Relaxed structures: amorphous Si oxynitride with 67% N

A learned potential made each cell by melting and quenching, and DFT then relaxed it at 0 K.

A cell of the glass, with its volume free (N40O20Si40), relaxed in r2SCAN+rVV10:
100
Lattice="10.5843 0 0 0 10.5843 0 0 0 10.5843" pbc="T T T"
O 9.118 6.324 0.239
N 0.535 10.445 0.221
N 6.412 2.525 0.508
Si 0.988 4.115 0.506
Si 3.135 6.165 0.547
Si 5.148 1.361 0.57
Si 1.947 1.042 0.781
N 6.719 8.049 0.92
N 3.644 1.945 0.994
N 0.993 2.483 1.047
N 2.53 4.652 0.981
Si 9.884 9.584 1.02
Si 7.694 3.409 1.193
N 2.869 7.969 1.195
O 5.643 0.011 1.353
N 10.4 4.516 1.691
Si 6.821 9.56 1.719
O 8.786 2.365 1.782
Si 3.303 3.363 1.832
Si 9.181 5.667 1.783
N 8.454 10.18 1.854
Si 10.303 2.811 2.122
N 7.705 4.793 2.178
N 0.085 8.535 2.172
N 2.041 0.127 2.35
Si 1.805 8.88 2.324
O 4.509 4.252 2.57
N 9.051 6.586 3.216
N 2.785 2.736 3.42
N 6.732 9.44 3.424
Si 1.747 1.347 3.574
N 0.1 2.058 3.591
Si 8.252 10.316 3.595
O 5.563 2.336 3.753
Si 8.078 5.219 3.817
Si 10.053 7.937 3.781
N 1.971 8.215 3.842
Si 4.282 3.37 3.945
O 9.303 9.333 4.339
N 8.052 1.293 4.411
O 8.96 3.957 4.442
O 4.656 7.6 4.436
Si 5.744 8.8 4.548
Si 9.434 2.374 4.737
O 6.818 5.713 4.734
Si 3.244 8.46 4.808
O 4.243 9.905 4.821
Si 6.601 2.043 4.941
O 1.8 0.787 5.101
N 4.343 4.229 5.435
N 10.416 7.224 5.373
O 2.094 5.59 5.522
Si 5.92 4.872 5.839
N 6.856 3.44 5.958
Si 1.391 6.986 6.023
N 6.285 9.296 6.043
N 5.632 1.359 6.226
N 10.007 2.024 6.321
Si 2.852 4.382 6.326
Si 4.997 10.424 6.252
Si 1.125 1.569 6.385
N 2.528 8.273 6.364
O 1.996 2.986 6.455
Si 9.688 6.794 6.915
N 8.22 7.717 7.072
O 8.687 10.408 7.132
Si 7.546 9.274 7.181
Si 6.236 2.555 7.293
N 5.815 5.79 7.313
N 1.24 0.263 7.494
Si 2.42 9.596 7.472
Si 9.044 1.339 7.644
N 0.69 6.582 7.559
N 4.039 10.144 7.564
Si 7.333 6.427 7.839
N 8.825 5.495 7.868
N 3.092 4.95 7.962
N 7.57 2.02 8.219
O 6.638 9.624 8.515
N 5.561 3.496 8.591
Si 4.726 5.045 8.624
Si 1.609 5.681 8.654
O 10.02 1.386 8.935
Si 5.08 9.934 8.917
O 2.009 9.143 8.999
Si 0.801 0.492 9.203
Si 9.348 4.897 9.372
N 7.018 6.984 9.371
Si 6.952 2.964 9.516
N 0.458 4.634 9.52
O 5.096 0.785 9.624
O 2.19 1.195 9.706
N 4.513 8.557 9.724
N 2.2 6.699 9.822
Si 2.828 8.252 10.06
N 8.204 3.946 10.156
N 4.711 5.892 10.261
Si 5.624 7.369 10.281
O 9.131 8.809 10.311
Si 8.07 7.632 10.508

A cell of the glass, with its volume free (N42O19Si41), relaxed in r2SCAN+rVV10:
102
Lattice="10.9253 0 0 0 10.9253 0 0 0 10.9253" pbc="T T T"
Si 6.752 6.204 0.078
N 10.783 0.408 0.277
O 8.032 0.227 0.527
O 0.912 5.672 0.746
Si 1.63 4.096 0.767
N 7.326 7.757 0.766
N 7.432 2.873 0.982
O 3.188 4.261 1.028
Si 10.565 2.045 1.109
N 5.912 5.157 1.173
Si 9.508 10.791 1.271
O 10.049 7.278 1.396
Si 7.836 1.4 1.683
Si 8.61 7.956 1.838
N 0.718 3.203 1.914
Si 4.463 4.539 1.966
Si 6.726 3.925 2.114
N 9.489 1.375 2.202
Si 0.142 6.413 2.332
N 9.009 9.547 2.313
N 5.268 3.134 2.64
N 1.498 7.104 2.828
O 4.018 5.709 2.993
N 7.09 0.809 3.069
N 8.046 7.013 3.074
N 10.199 5.226 3.312
N 4.451 0.2 3.47
Si 5.476 1.467 3.498
Si 0.301 3.81 3.569
N 7.47 4.343 3.649
Si 8.196 10.446 3.65
N 1.676 9.919 3.834
Si 8.581 5.667 3.952
Si 1.639 8.175 4.042
O 5.537 7.505 4.302
Si 3.056 10.908 4.304
Si 4.466 6.305 4.413
Si 7.148 7.715 4.353
O 7.336 9.314 4.441
O 2.471 1.504 4.518
N 1.771 4.198 4.521
N 9.571 10.851 4.591
N 10.875 2.555 4.657
Si 0.234 10.076 4.917
N 5.887 2.227 5.047
Si 6.416 3.861 4.975
N 0.244 8.361 5.078
N 2.955 7.027 5.189
Si 1.613 2.605 5.264
N 5.127 4.982 5.322
N 7.996 6.615 5.404
Si 10.075 1.299 5.484
Si 2.008 5.44 5.653
O 3.274 10.103 5.771
N 0.407 0.299 6.205
O 0.583 5.981 6.204
O 7.429 3.922 6.261
Si 5.702 1.275 6.416
O 9.181 2.022 6.611
Si 0.316 7.567 6.558
O 1.77 2.406 6.875
O 2.947 4.809 6.85
Si 3.335 7.822 6.882
Si 4.564 5.092 6.954
Si 8.213 7.179 6.986
N 7.027 0.562 7.161
N 4.344 1.135 7.231
N 9.747 7.878 7.319
Si 3.705 10.555 7.327
N 4.58 6.708 7.353
N 7.084 8.469 7.435
Si 1.276 0.96 7.533
N 1.725 8.047 7.461
Si 7.24 4.31 7.813
N 4.303 9.009 7.769
Si 8.275 1.556 7.872
O 5.587 4.341 7.981
N 8.151 5.786 8.017
Si 5.55 7.86 8.153
Si 7.406 10.129 8.19
N 2.284 10.682 8.286
N 8.806 0.184 8.748
N 0.212 1.556 8.742
O 10.356 4.392 8.7
N 7.822 2.989 8.812
Si 9.933 8.31 8.949
Si 1.701 9.128 8.875
N 0.059 9.585 9.127
Si 9.322 5.561 9.259
Si 0.052 3.09 9.446
Si 10.375 0.205 9.511
O 6.409 9.888 9.528
N 10.432 6.825 9.665
N 6.057 7.221 9.701
O 8.554 8.698 9.668
O 1.454 3.535 10.191
N 2.054 8.072 10.208
Si 7.017 8.546 10.247
Si 8.234 3.411 10.496
N 8.162 5.156 10.538
Si 0.93 6.979 10.552
N 9.856 2.905 10.727

A cell of the glass, with its volume free (N40O20Si40), relaxed in r2SCAN+rVV10:
100
Lattice="10.4764 0 0 0 10.4764 0 0 0 10.4764" pbc="T T T"
Si 0.535 6.48 0.009
O 0.208 4.499 0.127
Si 7.963 6.576 0.198
O 8.365 0.48 0.274
Si 3.055 3.041 0.446
Si 2.904 6.157 0.446
N 4.548 6.582 0.363
Si 0.11 2.681 0.582
N 1.688 2.045 0.75
O 2.92 4.586 0.831
N 5.557 9.19 0.867
N 5.755 4.219 1.404
N 1.511 6.816 1.361
Si 5.555 5.934 1.625
Si 8.295 1.244 1.713
N 7.163 6.663 1.729
N 3.917 2.22 1.77
Si 2.56 1.062 1.967
N 9.744 2.229 1.99
Si 5.033 9.657 2.282
N 6.728 1.665 2.423
Si 5.448 2.839 2.426
N 3.371 9.996 2.413
O 4.543 6.453 2.808
N 1.225 0.416 2.898
Si 0.867 6.605 2.908
N 8.722 0.3 3.144
N 9.649 6.072 3.218
Si 7.919 6.639 3.248
O 1.669 5.239 3.329
Si 10.237 1.133 3.351
Si 2.1 9.532 3.5
N 5.987 9.805 3.729
Si 7.145 0.642 3.76
N 1.343 7.961 3.878
N 6.68 5.648 4.029
N 5.458 3.39 4.154
Si 5.049 6.196 4.306
N 8.517 3.686 4.438
N 7.932 7.948 4.368
Si 9.683 4.973 4.53
O 4.134 1.232 4.697
O 2.717 3.219 4.707
Si 6.886 4.18 4.823
Si 2.186 4.733 4.762
N 10.404 1.587 5.049
Si 6.445 8.675 4.953
Si 4.228 2.787 5.176
N 3.632 5.615 5.16
N 2.452 9.671 5.177
N 7.328 1.407 5.303
Si 8.831 2.27 5.423
N 5.178 7.575 5.359
N 0.607 4.711 5.527
Si 1.48 8.3 5.617
O 8.973 5.991 5.696
Si 3.595 0.236 5.863
Si 8.786 7.797 5.859
O 7.373 9.467 6.114
N 10.338 8.464 6.3
Si 3.965 6.786 6.373
Si 0.956 1.494 6.608
N 6.834 4.595 6.597
Si 6.828 0.496 6.718
N 5.062 10.334 6.658
O 9.176 3.005 6.804
N 2.499 7.527 6.813
N 4.491 3.088 6.887
N 2.622 1.127 6.958
Si 10.45 4.015 7.001
Si 8.154 5.618 7.147
N 7.871 7.293 7.258
O 1.099 2.956 7.423
O 0.044 0.471 7.465
Si 5.377 4.447 7.526
O 4.609 5.912 7.579
Si 10.357 9.383 7.815
N 7.541 1.225 7.975
Si 3.643 2.059 8.053
N 9.576 5.06 8.057
Si 4.861 9.919 8.321
Si 2.449 7.885 8.53
Si 7.578 8.359 8.562
O 1.218 8.966 8.639
O 8.979 9.2 8.616
O 6.401 9.495 8.595
O 4.399 0.877 8.94
N 4.035 8.533 8.94
O 5.601 4.203 9.09
O 3.219 3.016 9.295
Si 8.078 1.532 9.478
N 1.988 6.528 9.472
Si 9.338 4.293 9.581
N 9.501 2.587 9.695
N 6.829 7.392 9.704
N 7.906 4.883 10.232
Si 5.256 8.013 10.202
O 6.911 2.371 10.324
Si 6.528 3.912 10.369
N 9.516 7.055 10.416
